Relaxed surfaces of Be2SnGeP4 (I-4)

Miller indices refer to the conventional cell with roughly a = 5.3 Å, c = 10.7 Å. A slab's termination, or an adsorbate's site, needn't be the most stable one. Unless it was free, the lattice is the bulk crystal's, which may come from another functional.

A (110) slab (6 Be, 3 Ge, 12 P and 3 Sn atoms), relaxed in r2SCAN+rVV10 with the first 8 atoms held:
24
Lattice="6.4947 0 0 -2.1909 6.114 0 0 0 23.9117" pbc="T T F"
P 2.211 5.544 10.878
Be 0 0 10.965
Sn 2.152 3.057 10.965
P -0.17 2.162 11.052
P -1.11 5.247 12.635
Ge 3.247 0 12.834
Be -1.095 3.057 12.834
P 3.333 2.332 13.033
P -0.024 2.519 7.102
P 1.818 5.287 7.082
Sn 6.161 0.104 7.568
Be 1.904 3.272 7.641
P 3.232 2.182 8.879
Be 1.108 6.105 9.038
Ge 5.394 3.055 9.089
P -0.955 5.377 9.279
P 0.112 2.482 14.61
Sn -0.001 0.007 14.735
Be 2.203 3.046 14.778
P 1.991 5.205 14.776
Be 2.993 0.183 16.159
Ge 5.09 3.216 16.174
P 3.13 2.268 16.669
P -1.062 5.393 16.856

A (100) slab (8 Be, 4 Ge, 16 P and 4 Sn atoms), relaxed in r2SCAN+rVV10:
32
Lattice="5.287 0 0 0 10.6218 0 0 0 24.6952" pbc="T T F"
P 3.505 0.668 7.484
P 1.998 9.823 7.608
Sn 5.003 5.733 7.967
Be 0.019 10.521 8.419
Ge 2.945 7.845 8.522
Be 2.794 2.342 8.652
P 1.143 1.407 9.559
P 3.763 4.013 9.593
P 1.304 6.718 9.804
P 4.366 9.18 9.818
Be 2.573 5.34 10.908
Ge 5.176 2.746 11.002
Sn 2.692 10.615 11.042
Be 0.132 7.945 11.161
P 3.891 6.726 12.118
P 1.467 3.97 12.187
P 1.176 9.281 12.509
P 4.039 1.415 12.577
Be 2.512 2.634 13.534
Sn 5.239 5.304 13.653
Ge 2.755 8.057 13.693
Be 0.071 0.029 13.788
P 1.339 1.407 14.891
P 3.564 3.869 14.878
P 1.501 6.718 15.136
P 4.168 9.324 15.102
Be 5.137 7.653 16.043
Ge 4.985 2.534 16.173
Be 2.625 5.21 16.276
Sn 2.928 0.422 16.728
P 0.646 4.512 17.087
P 4.426 5.979 17.211

A (102) slab (12 Be, 6 Ge, 24 P and 6 Sn atoms), relaxed in r2SCAN+rVV10 with the first 16 atoms held:
48
Lattice="5.287 0 0 0 14.9877 0 0 0 23.9334" pbc="T T F"
P 1.242 0.19 10.887
P 1.524 3.772 10.895
Be 2.643 1.882 10.991
Be 2.643 5.629 10.991
Ge 2.643 9.376 10.991
P 1.12 11.154 11.008
Sn 2.643 13.123 10.991
P 1.401 7.399 11.173
P 3.886 5.819 12.76
P 4.167 9.401 12.769
Ge 0 0.017 12.864
P 3.763 1.795 12.881
Sn 0 3.764 12.864
Be 0 7.511 12.864
Be 0 11.258 12.864
P 4.045 13.028 13.047
P 1.09 3.94 7.044
P 1.498 7.504 6.992
P 1.083 14.793 7.092
P 1.181 11.088 7.184
Sn 2.32 1.869 7.594
Be 2.319 5.665 7.609
Be 2.337 9.34 7.629
Ge 2.297 12.924 7.676
Sn 0.085 7.523 8.997
P 3.912 9.57 9.027
P 4.181 13.123 8.999
Ge 5.283 3.787 9.117
P 3.796 5.565 9.137
Be 0.005 11.242 9.088
Be 0.007 14.985 9.081
P 4.089 1.769 9.301
P 1.323 11.449 14.616
P 1.526 0.049 14.672
P 1.133 7.378 14.733
Be 2.647 13.171 14.743
Be 2.683 1.901 14.804
Ge 2.688 5.62 14.813
Sn 2.659 9.326 14.774
P 1.405 3.658 14.945
Be 4.961 3.862 16.209
Be 4.986 7.465 16.242
Ge 4.968 11.261 16.185
Sn 4.919 0.159 16.297
P 3.96 5.683 16.693
P 3.731 2.183 16.761
P 3.667 13.026 16.771
P 4.044 9.312 16.9

A (001) slab (12 Be, 6 Ge, 24 P and 6 Sn atoms), relaxed in r2SCAN+rVV10 with the first 20 atoms held:
48
Lattice="5.287 0 0 0 10.574 0 0 0 30.2126" pbc="T T F"
P 1.524 1.401 12.451
P 3.763 3.886 12.451
P 1.524 6.688 12.451
P 3.763 9.173 12.451
Sn 0 0 13.834
Be 2.643 2.643 13.834
Sn 0 5.287 13.834
Be 2.643 7.93 13.834
P 3.886 1.524 15.217
P 1.401 3.763 15.217
P 3.886 6.811 15.217
P 1.401 9.05 15.217
Ge 2.643 0 16.49
Be 0 2.643 16.49
Ge 2.643 5.287 16.49
Be 0 7.93 16.49
P 1.12 1.242 17.762
P 4.167 4.045 17.762
P 1.12 6.529 17.762
P 4.167 9.332 17.762
P 3.357 9.746 7.501
P 1.839 0.574 7.65
Sn 3.082 2.863 8.143
Sn 2.199 7.578 8.415
Be 5.237 10.474 8.6
Be 0.425 5.658 9.019
P 1.393 4.021 9.8
P 4.057 1.195 9.872
P 4.02 6.486 9.881
P 1.229 9.357 9.954
Be 2.656 0.01 11.147
Be 2.673 5.261 11.149
Ge 0.033 2.652 11.16
Ge 5.25 7.939 11.235
Be 5.254 0.025 19.114
Be 0.041 5.236 19.108
Sn 2.657 2.646 19.181
Sn 2.653 7.921 19.166
P 4.146 6.358 20.466
P 1.164 9.484 20.473
P 4.057 1.149 20.625
P 1.19 4.135 20.616
Be 2.442 5.684 21.512
Be 2.875 10.14 21.54
Ge 0.55 2.167 21.845
Ge 0.012 7.916 21.828
P 1.897 7.08 23.008
P 3.416 8.735 23.026

A (100) slab (8 Be, 4 Ge, 16 P and 4 Sn atoms), relaxed in r2SCAN+rVV10:
32
Lattice="5.287 0 0 0 10.6218 0 0 0 25.2579" pbc="T T F"
P 0.477 1.04 7.238
P 4.458 9.835 7.339
Sn 2.5 0.177 8.621
Ge 4.883 2.818 8.757
Be 4.992 8.432 8.881
Be 3.243 4.656 9.033
P 3.93 6.647 9.646
P 1.52 3.759 9.869
P 1.197 9.236 10.09
P 3.918 1.385 10.323
Sn 0.11 5.282 11.259
Ge 2.687 7.913 11.275
Be 5.224 10.602 11.304
Be 2.581 2.62 11.405
P 1.17 1.353 12.458
P 4.155 9.23 12.565
P 3.775 3.919 12.693
P 1.474 6.664 12.8
Be 0.062 7.931 13.853
Ge 5.243 2.602 13.982
Be 2.706 5.291 13.954
Sn 2.534 10.593 13.999
P 4.012 6.696 14.935
P 1.446 3.925 15.167
P 1.124 9.07 15.388
P 4 1.336 15.612
Be 4.688 9.967 16.225
Be 2.938 3.121 16.376
Ge 3.048 8.129 16.5
Sn 0.144 5.488 16.637
P 3.472 4.524 17.919
P 2.166 6.351 18.02

A (211) slab (10 Be, 5 Ge, 20 P and 5 Sn atoms), relaxed in r2SCAN+rVV10 with the first 16 atoms held:
40
Lattice="6.4947 0 0 0.039 9.9038 0 0 0 25.5379" pbc="T T F"
Be 5.438 4.956 10.602
P 3.372 5.703 10.691
Be 4.343 1.42 11.179
P 2.25 1.914 11.474
Ge 3.286 7.787 11.756
Sn 2.191 4.251 12.333
P 1.12 8.515 12.267
P 6.364 5.112 12.59
Be 1.095 0.714 12.91
P 5.524 1.461 12.999
Be 0.039 7.081 13.487
P 4.441 7.576 13.782
Ge 5.438 3.545 14.064
Sn 4.343 0.008 14.641
P 3.272 4.273 14.575
P 2.021 0.87 14.898
Ge 4.939 6.23 7.194
P 1.856 3.305 7.654
Sn 4.321 3.632 7.818
P 1.144 9.84 8.266
Be 1.577 5.235 8.35
P 3.062 6.635 8.606
Be 2.856 8.793 8.882
P 6.341 6.053 9.098
Ge 1.113 1.987 9.41
P 5.427 2.793 9.924
Sn 0.064 8.39 9.971
P 4.261 9.345 10.334
Be 3.331 6.359 15.281
P 1.281 7.148 15.399
Be 2.187 2.76 15.884
P 0.05 3.398 16.139
Ge 1.301 9.284 16.446
Sn 6.125 5.828 16.714
P 5.578 0.008 16.868
Be 5.143 2.054 17.103
P 3.938 6.516 17.434
Be 4.161 8.61 17.622
P 3.161 2.137 17.714
P 2.594 0.041 18.236

A (110) slab (10 Be, 5 Ge, 20 P and 5 Sn atoms), relaxed in r2SCAN+rVV10 with the first 16 atoms held:
40
Lattice="6.4947 0 0 -2.1909 6.114 0 0 0 31.3887" pbc="T T F"
P -1.11 5.247 12.635
Ge 3.247 0 12.834
Be -1.095 3.057 12.834
P 3.333 2.332 13.033
P 0.059 2.487 14.617
Sn 0 0 14.704
Be 2.152 3.057 14.704
P 1.982 5.219 14.79
P 3.233 2.19 16.374
Be 3.247 0 16.573
Ge -1.095 3.057 16.573
P -1.01 5.389 16.772
Be 0 0 18.442
Sn 2.152 3.057 18.442
P 2.211 5.544 18.355
P -0.17 2.162 18.529
P -0.036 2.526 7.114
P 1.81 5.284 7.084
Sn 6.152 0.107 7.573
Be 1.896 3.271 7.645
P 3.223 2.181 8.881
Be 1.099 6.104 9.036
Ge 5.384 3.057 9.102
P -0.965 5.382 9.287
P 2.205 5.542 10.871
Be -0.002 0.007 10.976
Sn 2.139 3.049 10.966
P -0.186 2.164 11.071
P -1.124 5.256 20.131
Ge 3.24 0.004 20.292
Be 5.392 3.062 20.287
P 3.322 2.336 20.53
P 0.101 2.491 22.081
Sn 6.483 0.016 22.228
P 1.981 5.209 22.242
Be 2.194 3.05 22.269
Be 2.984 0.183 23.632
Ge 5.079 3.225 23.65
P 3.125 2.267 24.154
P -1.067 5.397 24.345

A (100) slab (12 Be, 6 Ge, 24 P and 6 Sn atoms), relaxed in r2SCAN+rVV10 with the first 20 atoms held:
48
Lattice="5.287 0 0 0 10.6218 0 0 0 30.5448" pbc="T T F"
P 1.242 1.383 12.427
P 4.167 9.239 12.55
P 3.763 3.928 12.708
P 1.401 6.694 12.831
Sn 2.643 0 13.951
Ge 0 2.655 13.951
Be 2.643 5.311 13.951
Be 0 7.966 13.951
P 3.886 6.694 15.07
P 1.524 3.928 15.193
P 1.12 9.239 15.352
P 4.045 1.383 15.474
Be 0 0 16.594
Be 2.643 2.655 16.594
Sn 0 5.311 16.594
Ge 2.643 7.966 16.594
P 1.242 1.383 17.714
P 4.167 9.239 17.837
P 3.763 3.928 17.995
P 1.401 6.694 18.118
P 0.498 1.063 7.229
P 4.476 9.859 7.335
Sn 2.519 0.203 8.616
Ge 4.898 2.845 8.749
Be 4.986 8.46 8.889
Be 3.243 4.689 9.028
P 3.905 6.68 9.658
P 1.522 3.802 9.87
P 1.208 9.261 10.08
P 3.945 1.407 10.314
Be 5.263 0.008 11.303
Sn 0.073 5.302 11.263
Ge 2.658 7.932 11.3
Be 2.607 2.647 11.377
Ge 5.272 2.621 19.245
Be 2.667 5.318 19.242
Be 0.036 7.958 19.167
Sn 2.57 10.613 19.282
P 3.985 6.718 20.231
P 1.436 3.95 20.465
P 1.122 9.113 20.674
P 4.026 1.369 20.887
Be 4.688 10 21.516
Be 2.944 3.149 21.656
Ge 3.032 8.155 21.796
Sn 0.125 5.514 21.929
P 3.455 4.549 23.21
P 2.146 6.374 23.315
